Relaxed crystal structures

FeCo3 (Fm-3m), relaxed in PBE:
{"group": "Fm-3m", "cell": {"a": 5.652}, "sites": [["Fe", "4a", 0, 0, 0], ["Co", "4b", 0.5, 0.5, 0.5], ["Co", "8c", 0.25, 0.25, 0.25]]}

LuFeCo (Imma), relaxed in PBE:
{"group": "Imma", "cell": {"a": 5.143, "b": 5.032, "c": 7.033}, "sites": [["Lu", "4e", 0, 0.25, 0.1245], ["Fe", "4b", 0, 0, 0.5], ["Co", "4d", 0.25, 0.25, 0.75]]}
